Relaxed structures: Pmc21 InGaN2(010) [wurtzite (10-10)] on Pnma SrGd2O4(101)

3 cells of InGaN2(010) on 1 of SrGd2O4(101), with [100] along [010]; the film is strained by +3.3% and −4.3% in the plane and +0.4% along its normal. The learned potential PET-MAD placed the film on the substrate, for up to three pairs of terminations. DFT then relaxed up to 6 Å on each side of the interface, with the rest of the substrate held and the rest of the film rigid, and the same atoms of each slab alone.

The slab of Pnma SrGd2O4(101) alone (24 Gd, 48 O and 12 Sr atoms), relaxed in r2SCAN+rVV10:
84
Lattice="3.4505 0 0 0 15.6403 0 0 0 38.4" pbc="T T F"
O 2.592 14.824 7.649
O 2.609 2.8 7.897
Gd 0.866 13.434 8.101
Sr 0.877 1.096 8.166
O 2.588 12.052 8.824
Gd 2.582 4.136 9.394
O 2.59 6.404 9.684
O 0.863 14.087 10.132
Gd 0.864 7.719 10.204
O 2.585 1.333 10.51
Sr 0.859 11.394 10.533
O 2.589 9.203 10.657
O 0.858 4.075 10.759
Gd 2.588 14.736 11.253
Gd 0.861 2.029 11.857
O 0.862 7.333 12.343
Sr 2.588 5.336 12.386
O 2.588 12.76 12.408
O 0.862 15.581 12.697
Gd 2.588 8.962 12.953
O 2.587 2.683 13.121
O 0.863 10.258 13.25
Gd 0.863 12.446 13.859
O 0.863 4.846 14.18
Sr 2.588 0.274 14.575
Gd 2.588 3.555 15.134
O 2.588 8.139 15.082
O 2.588 11.73 15.296
O 0.863 14.123 15.403
O 0.863 2.074 15.617
Gd 0.863 6.657 15.564
Sr 0.863 9.939 16.124
O 2.588 5.367 16.518
Gd 2.588 13.407 16.84
O 2.588 15.595 17.449
O 0.863 7.637 17.613
Gd 0.863 1.323 17.761
O 2.588 10.372 18.057
O 2.588 2.883 18.335
Sr 0.863 4.862 18.426
O 0.863 13.19 18.382
Gd 2.588 8.182 18.906
Gd 0.863 11.208 19.494
O 2.588 6.2 20.018
Sr 2.588 14.528 19.974
O 0.863 0.866 20.065
O 0.863 9.018 20.343
Gd 2.588 2.427 20.639
O 2.588 11.753 20.787
O 0.863 3.795 20.952
Gd 0.863 5.982 21.561
O 0.863 14.023 21.882
Sr 2.588 9.45 22.276
O 2.588 1.675 22.784
Gd 2.588 12.732 22.836
O 2.588 5.267 22.997
O 0.863 7.66 23.104
Gd 0.863 0.194 23.266
O 0.863 11.251 23.318
Sr 0.863 3.476 23.826
O 2.588 14.544 24.22
Gd 2.588 6.944 24.541
O 2.588 9.14 25.178
O 0.863 1.183 25.281
Gd 0.863 10.479 25.483
O 2.588 3.86 25.742
O 0.863 6.684 26.082
O 2.588 12.068 26.115
Sr 0.863 14.087 26.078
Gd 2.588 1.655 26.605
Gd 0.863 4.683 27.16
O 2.588 15.233 27.487
Sr 2.59 8.097 27.834
O 0.863 10.175 27.802
O 0.863 2.38 28.094
Gd 2.588 11.737 28.279
O 2.588 5.125 28.44
O 0.863 13.045 28.813
Gd 0.863 15.31 29.195
O 0.863 7.348 29.558
Sr 2.588 2.885 30.021
O 2.588 0.501 30.23
Gd 2.588 6.046 30.383
O 0.863 4.591 30.839

The strained slab of Pmc21 InGaN2(010) [wurtzite (10-10)] alone (24 Ga, 24 In and 48 N atoms), relaxed in r2SCAN+rVV10:
96
Lattice="3.4505 0 0 0 15.6403 0 0 0 34.56" pbc="T T F"
N 3.144 2.178 6.653
N 3.144 7.391 6.653
N 3.144 12.605 6.653
In 3.144 4.238 6.756
In 3.144 9.451 6.756
In 3.144 14.665 6.756
Ga 1.419 1.75 7.469
Ga 1.419 6.964 7.469
Ga 1.419 12.177 7.469
N 1.419 5.046 7.638
N 1.419 10.259 7.638
N 1.419 15.473 7.638
N 1.419 2.42 9.337
N 1.419 7.634 9.337
N 1.419 12.847 9.337
Ga 1.419 4.331 9.463
Ga 1.419 9.544 9.463
Ga 1.419 14.758 9.463
N 3.144 4.828 10.316
N 3.144 10.042 10.316
N 3.144 15.255 10.316
In 3.144 1.774 10.377
In 3.144 6.987 10.377
In 3.144 12.201 10.377
In 3.145 4.37 12.432
In 3.145 9.584 12.432
In 3.145 14.797 12.432
N 3.144 2.214 12.507
N 3.144 7.427 12.507
N 3.144 12.64 12.507
Ga 1.419 1.741 13.401
Ga 1.419 6.955 13.401
Ga 1.419 12.168 13.401
N 1.42 5.035 13.488
N 1.42 10.248 13.488
N 1.42 15.461 13.488
N 1.419 2.428 15.202
N 1.419 7.642 15.202
N 1.419 12.855 15.202
Ga 1.42 4.348 15.291
Ga 1.42 9.562 15.291
Ga 1.42 14.775 15.291
N 3.145 4.82 16.186
N 3.145 10.034 16.186
N 3.145 15.247 16.186
In 3.144 1.764 16.259
In 3.144 6.977 16.259
In 3.144 12.191 16.259
In 3.145 4.37 18.303
In 3.145 9.584 18.303
In 3.145 14.797 18.303
N 3.144 2.214 18.378
N 3.144 7.427 18.378
N 3.144 12.64 18.378
Ga 1.419 1.741 19.272
Ga 1.419 6.955 19.272
Ga 1.419 12.168 19.272
N 1.42 5.035 19.359
N 1.42 10.248 19.359
N 1.42 15.461 19.359
N 1.419 2.428 21.074
N 1.419 7.642 21.074
N 1.419 12.855 21.074
Ga 1.42 4.348 21.162
Ga 1.42 9.562 21.162
Ga 1.42 14.775 21.162
In 3.144 1.764 22.131
N 3.145 4.82 22.057
In 3.144 6.977 22.131
N 3.145 10.034 22.057
In 3.144 12.191 22.131
N 3.145 15.247 22.057
N 3.147 2.224 24.241
In 3.148 4.381 24.181
N 3.147 7.437 24.241
In 3.148 9.594 24.181
N 3.147 12.65 24.241
In 3.148 14.808 24.181
Ga 1.422 1.728 25.085
Ga 1.422 6.941 25.085
Ga 1.422 12.155 25.085
N 1.422 5.032 25.227
N 1.422 10.245 25.227
N 1.422 15.459 25.227
N 1.422 2.446 26.913
N 1.422 7.66 26.913
N 1.422 12.873 26.913
Ga 1.424 4.363 27.092
Ga 1.424 9.576 27.092
Ga 1.424 14.79 27.092
In 3.147 1.625 27.775
In 3.147 6.839 27.775
In 3.147 12.052 27.775
N 3.15 4.79 27.927
N 3.15 10.003 27.927
N 3.15 15.216 27.927

The interface (24 Ga, 24 Gd, 24 In, 48 N, 48 O and 12 Sr atoms), relaxed in r2SCAN+rVV10:
180
Lattice="3.4505 0 0 0 15.6403 0 0 0 60.48" pbc="T T F"
O 2.592 14.824 7.128
O 2.609 2.8 7.376
Sr 0.877 1.096 7.645
Gd 0.866 13.434 7.579
O 2.588 12.052 8.303
Gd 2.582 4.136 8.873
O 2.59 6.404 9.163
O 0.863 14.087 9.611
Gd 0.864 7.719 9.683
O 2.585 1.333 9.989
Sr 0.859 11.394 10.012
O 2.589 9.203 10.136
O 0.858 4.075 10.238
Gd 2.588 14.736 10.732
Gd 0.861 2.029 11.336
O 0.862 7.333 11.822
Sr 2.588 5.336 11.865
O 2.588 12.76 11.886
O 0.862 15.581 12.176
Gd 2.588 8.962 12.431
O 2.587 2.683 12.6
O 0.863 10.258 12.729
Gd 0.863 12.446 13.338
O 0.863 4.846 13.659
Sr 2.588 0.274 14.053
Gd 2.588 3.555 14.613
O 2.588 8.139 14.561
O 2.588 11.73 14.775
O 0.863 14.123 14.882
Gd 0.863 6.657 15.043
O 0.863 2.074 15.095
Sr 0.863 9.939 15.603
O 2.588 5.367 15.997
Gd 2.588 13.407 16.318
O 2.588 15.595 16.927
O 0.863 7.637 17.092
Gd 0.863 1.323 17.24
O 2.588 10.372 17.535
O 2.588 2.883 17.814
Sr 0.863 4.862 17.905
O 0.863 13.19 17.861
Gd 2.588 8.182 18.385
Gd 0.863 11.208 18.973
O 0.863 0.866 19.544
O 2.588 6.2 19.497
Sr 2.588 14.528 19.453
O 0.863 9.018 19.822
Gd 2.588 2.427 20.118
O 2.588 11.753 20.266
O 0.863 3.795 20.43
Gd 0.863 5.982 21.04
O 0.863 14.023 21.36
Sr 2.588 9.45 21.755
O 2.588 1.675 22.262
Gd 2.588 12.732 22.315
O 2.588 5.267 22.476
O 0.863 7.66 22.583
Gd 0.863 0.194 22.745
O 0.863 11.251 22.797
Sr 0.863 3.476 23.304
O 2.588 14.544 23.699
Gd 2.588 6.944 24.02
O 2.585 9.142 24.681
O 0.851 1.205 24.783
Gd 0.859 10.527 24.967
O 2.541 3.887 25.285
O 0.858 6.704 25.509
Sr 0.877 14.037 25.55
O 2.598 12.021 25.604
Gd 2.579 1.66 26.129
Gd 0.756 4.835 26.725
O 2.631 15.205 26.963
Sr 2.497 8.203 27.106
O 0.857 10.136 27.307
O 0.818 1.863 27.81
Gd 2.623 11.727 27.848
O 2.468 4.575 28.032
O 0.895 13.056 27.988
O 0.71 6.92 28.419
Gd 0.95 15.218 28.569
Sr 2.433 2.656 29.551
Gd 2.411 6.077 29.708
O 2.707 15.417 30.009
O 0.606 4.628 30.315
N 3.221 12.584 31.45
N 3.321 7.405 31.641
Ga 3.117 14.488 31.639
N 0.037 2.221 31.812
Ga 3.307 9.218 32.046
Ga 0.226 4.064 32.075
In 1.496 12.093 32.547
N 1.578 9.871 32.627
N 1.428 14.952 32.609
In 1.746 1.442 32.745
N 1.93 4.686 32.835
In 1.6 6.785 32.824
In 1.582 14.542 34.738
In 1.61 9.472 34.83
N 1.597 12.376 34.79
N 1.651 1.952 34.895
In 1.706 4.091 34.889
N 1.631 7.31 34.897
Ga 3.328 11.994 35.727
Ga 3.369 1.475 35.764
Ga 3.364 6.762 35.763
N 3.317 15.195 35.825
N 3.423 4.847 35.87
N 3.335 10.068 35.863
N 3.356 2.211 37.559
Ga 3.357 4.13 37.647
N 3.356 7.424 37.559
Ga 3.357 9.344 37.647
N 3.356 12.637 37.559
Ga 3.357 14.557 37.647
N 1.632 4.602 38.542
N 1.632 9.816 38.542
N 1.632 15.029 38.542
In 1.631 1.546 38.616
In 1.631 6.759 38.616
In 1.631 11.973 38.616
N 1.631 1.996 40.735
In 1.632 4.152 40.66
N 1.631 7.209 40.735
In 1.632 9.366 40.66
N 1.631 12.423 40.735
In 1.632 14.579 40.66
Ga 3.356 1.523 41.629
Ga 3.356 6.737 41.629
Ga 3.356 11.95 41.629
N 3.357 4.817 41.716
N 3.357 10.03 41.716
N 3.357 15.243 41.716
N 3.356 2.211 43.431
N 3.356 7.424 43.431
N 3.356 12.637 43.431
Ga 3.357 4.13 43.519
Ga 3.357 9.344 43.519
Ga 3.357 14.557 43.519
N 1.632 4.602 44.414
N 1.632 9.816 44.414
N 1.632 15.029 44.414
In 1.631 1.546 44.487
In 1.631 6.759 44.487
In 1.631 11.973 44.487
In 1.632 4.152 46.532
In 1.632 9.366 46.532
In 1.632 14.579 46.532
N 1.631 1.996 46.606
N 1.631 7.209 46.606
N 1.631 12.423 46.606
Ga 3.356 1.523 47.5
Ga 3.356 6.737 47.5
Ga 3.356 11.95 47.5
N 3.357 4.817 47.587
N 3.357 10.03 47.587
N 3.357 15.243 47.587
N 3.356 2.222 49.298
N 3.356 7.435 49.298
N 3.356 12.649 49.298
Ga 3.357 4.144 49.401
Ga 3.357 9.357 49.401
Ga 3.357 14.57 49.401
In 1.631 1.535 50.308
N 1.632 4.6 50.289
In 1.631 6.749 50.308
N 1.632 9.813 50.289
In 1.631 11.962 50.308
N 1.632 15.027 50.289
N 1.633 2.043 52.475
In 1.635 4.176 52.472
N 1.633 7.257 52.475
In 1.635 9.389 52.472
N 1.633 12.47 52.475
In 1.635 14.603 52.472
Ga 3.358 1.373 53.065
Ga 3.358 6.586 53.065
Ga 3.358 11.8 53.065
N 3.359 4.816 53.434
N 3.359 10.03 53.434
N 3.359 15.243 53.434

The strained slab of Pmc21 InGaN2(010) [wurtzite (10-10)] alone (24 Ga, 24 In and 48 N atoms), relaxed in r2SCAN+rVV10:
96
Lattice="3.4505 0 0 0 15.6403 0 0 0 35.84" pbc="T T F"
N 3.327 2.208 7.054
N 3.327 7.421 7.054
N 3.327 12.635 7.054
Ga 3.326 3.977 7.426
Ga 3.326 9.191 7.426
Ga 3.326 14.404 7.426
In 1.602 1.566 8.013
N 1.601 4.648 8.027
In 1.602 6.78 8.013
N 1.601 9.861 8.027
In 1.602 11.993 8.013
N 1.601 15.075 8.027
N 1.601 1.999 10.209
In 1.601 4.145 10.187
N 1.601 7.213 10.209
In 1.601 9.358 10.187
N 1.601 12.426 10.209
In 1.601 14.572 10.187
Ga 3.326 1.54 11.091
Ga 3.326 6.754 11.091
Ga 3.326 11.967 11.091
N 3.326 4.83 11.196
N 3.326 10.044 11.196
N 3.326 15.257 11.196
N 3.326 2.217 12.906
N 3.326 7.43 12.906
N 3.326 12.644 12.906
Ga 3.327 4.136 12.994
Ga 3.327 9.35 12.994
Ga 3.327 14.563 12.994
N 1.602 4.609 13.889
N 1.602 9.822 13.889
N 1.602 15.035 13.889
In 1.601 1.552 13.963
In 1.601 6.765 13.963
In 1.601 11.979 13.963
In 1.602 4.159 16.007
In 1.602 9.372 16.007
In 1.602 14.586 16.007
N 1.601 2.002 16.081
N 1.601 7.215 16.081
N 1.601 12.429 16.081
Ga 3.326 1.53 16.976
Ga 3.326 6.743 16.976
Ga 3.326 11.956 16.976
N 3.327 4.823 17.063
N 3.327 10.036 17.063
N 3.327 15.25 17.063
N 3.326 2.217 18.777
N 3.326 7.43 18.777
N 3.326 12.644 18.777
Ga 3.327 4.136 18.866
Ga 3.327 9.35 18.866
Ga 3.327 14.563 18.866
In 1.601 1.552 19.834
N 1.602 4.609 19.76
In 1.601 6.765 19.834
N 1.602 9.822 19.76
In 1.601 11.979 19.834
N 1.602 15.035 19.76
In 1.602 4.159 21.878
In 1.602 9.372 21.878
In 1.602 14.586 21.878
N 1.601 2.002 21.953
N 1.601 7.215 21.953
N 1.601 12.429 21.953
Ga 3.326 1.53 22.847
Ga 3.326 6.743 22.847
Ga 3.326 11.956 22.847
N 3.327 4.823 22.934
N 3.327 10.036 22.934
N 3.327 15.25 22.934
N 3.326 2.228 24.645
N 3.326 7.441 24.645
N 3.326 12.655 24.645
Ga 3.328 4.15 24.748
Ga 3.328 9.363 24.748
Ga 3.328 14.576 24.748
N 1.602 4.606 25.636
N 1.602 9.819 25.636
N 1.602 15.033 25.636
In 1.601 1.542 25.655
In 1.601 6.755 25.655
In 1.601 11.969 25.655
N 1.603 2.05 27.822
In 1.605 4.182 27.819
N 1.603 7.263 27.822
In 1.605 9.396 27.819
N 1.603 12.476 27.822
In 1.605 14.609 27.819
Ga 3.328 1.379 28.412
Ga 3.328 6.592 28.412
Ga 3.328 11.806 28.412
N 3.329 4.822 28.781
N 3.329 10.036 28.781
N 3.329 15.249 28.781
